Relaxed structures from a DFT study of the aqueous cleavage of the Ge-H bond of Ge(SiH3)(OH)2-H (a cluster model of SiGe) by water; 3 further explicit waters

They can include metastable forms and fragments. Learned potentials proposed many of the starting structures.

The reactants' complex (1 Ge, 14 H, 6 O and 1 Si atoms, singlet), relaxed in B3LYP-D4 in a continuum of water:
22
pbc="F F F"
O 0.916 -0.752 1.048
Ge 0.851 0.998 0.549
O 0.05 1.04 -1.086
Si -0.587 2.268 1.981
H 2.332 1.371 0.383
O 1.564 -0.398 -2.854
O -1.679 -1.583 1.349
O 2.104 -2.24 -0.904
O -2.337 -0.262 -0.955
H 0.004 -1.101 1.223
H 0.603 0.583 -1.772
H -1.971 1.757 1.833
H -0.529 3.696 1.585
H -0.136 2.113 3.385
H 1.818 -1.108 -2.211
H 2.397 0.031 -3.101
H -2.02 -1.096 0.556
H -2.1 -1.152 2.109
H 1.604 -3.061 -1.02
H 1.656 -1.765 -0.157
H -3.041 0.4 -0.885
H -1.499 0.26 -1.056

The products' complex (1 Ge, 14 H, 6 O and 1 Si atoms, singlet), relaxed in B3LYP-D4 in a continuum of water:
22
pbc="F F F"
O -0.916 -0.735 -0.928
Ge 0.762 -1.028 -0.38
O 1.775 0.432 -0.616
Si 1.726 -2.911 -1.493
H -0.514 1.617 -2.707
O 0.458 2.718 0.123
O -1.339 0.157 2.805
O 0.544 -1.248 1.419
O -1.923 1.412 0.491
H -1.335 0.04 -0.482
H -0.669 2.125 -3.252
H 0.863 -4.087 -1.233
H 1.788 -2.611 -2.942
H 3.084 -3.123 -0.94
H 0.751 3.045 0.986
H -0.446 2.351 0.282
H -0.652 -0.397 2.357
H -1.996 -0.473 3.137
H -2.813 1.786 0.411
H 1.388 -1.345 1.89
H -1.863 1.007 1.396
H 1.326 1.268 -0.324

An intermediate (1 Ge, 14 H, 6 O and 1 Si atoms, singlet), relaxed in B3LYP-D4 in a continuum of water:
22
pbc="F F F"
O 0.167 0.36 -1.372
Ge -0.084 -0.925 -0.005
O 1.874 -0.832 0.264
Si -0.191 -3.163 -0.841
H -0.191 -0.491 1.47
O 2.162 1.532 1.411
O 0.281 2.497 -0.033
O -2.088 1.959 0.817
O -2.046 -0.549 -0.075
H -0.642 0.434 -1.902
H 2.376 -0.947 -0.557
H -0.395 -4.109 0.289
H -1.324 -3.312 -1.791
H 1.073 -3.525 -1.535
H 3.029 1.921 1.215
H 2.161 0.621 0.974
H 1.026 2.226 0.625
H -0.63 2.382 0.427
H -2.151 1.008 0.484
H 0.277 1.691 -0.697
H -2.227 1.909 1.775
H -2.456 -0.69 -0.942

A reactant or product on its own (1 Ge, 6 H, 3 O and 1 Si atoms, singlet), relaxed in B3LYP-D4 in a continuum of water:
11
pbc="F F F"
O -1.385 -1.308 1.09
Ge -0.523 0.125 0.419
O -1.978 1.059 -0.066
O 0.119 1.086 1.81
Si 1.091 -0.348 -1.293
H -0.78 -2.038 1.298
H -1.753 1.912 -0.469
H 1.022 0.824 2.055
H 0.416 -1.147 -2.342
H 2.199 -1.111 -0.672
H 1.572 0.945 -1.831
